Relaxed structures: Fm-3m Al(100) on P4/nmm BaHCl(001)

5 cells of Al(100) on 2 of BaHCl(001), with [031] along [110]; the film is strained by −1.8% and −1.8% in the plane and +2.1% along its normal. The learned potential PET-MAD placed the film on the substrate, for up to three pairs of terminations. DFT then relaxed up to 6 Å on each side of the interface, with the rest of the substrate held and the rest of the film rigid, and the same atoms of each slab alone.

The strained slab of Fm-3m Al(100) alone (Al30), relaxed in r2SCAN+rVV10:
30
Lattice="4.369 4.369 0 -4.369 4.369 0 0 0 24" pbc="T T F"
Al 0.031 2.163 7.013
Al -2.591 3.037 7.013
Al 3.526 3.911 7.013
Al 0.905 4.785 7.013
Al -1.717 5.659 7.013
Al 1.778 3.037 9.026
Al -0.843 3.911 9.026
Al -3.465 4.785 9.026
Al 2.652 5.659 9.026
Al 0.031 6.532 9.026
Al 0.031 2.163 11.023
Al -2.591 3.037 11.023
Al 3.526 3.911 11.023
Al 0.905 4.785 11.023
Al -1.717 5.659 11.023
Al 1.778 3.037 13.02
Al -0.843 3.911 13.02
Al -3.465 4.785 13.02
Al 2.652 5.659 13.02
Al 0.03 6.532 13.02
Al 0.029 2.163 15.064
Al -2.592 3.037 15.064
Al 3.524 3.911 15.064
Al 0.903 4.785 15.064
Al -1.719 5.659 15.064
Al 1.778 3.035 17.12
Al -0.844 3.909 17.12
Al -3.465 4.783 17.12
Al 2.651 5.657 17.12
Al 0.03 6.531 17.12
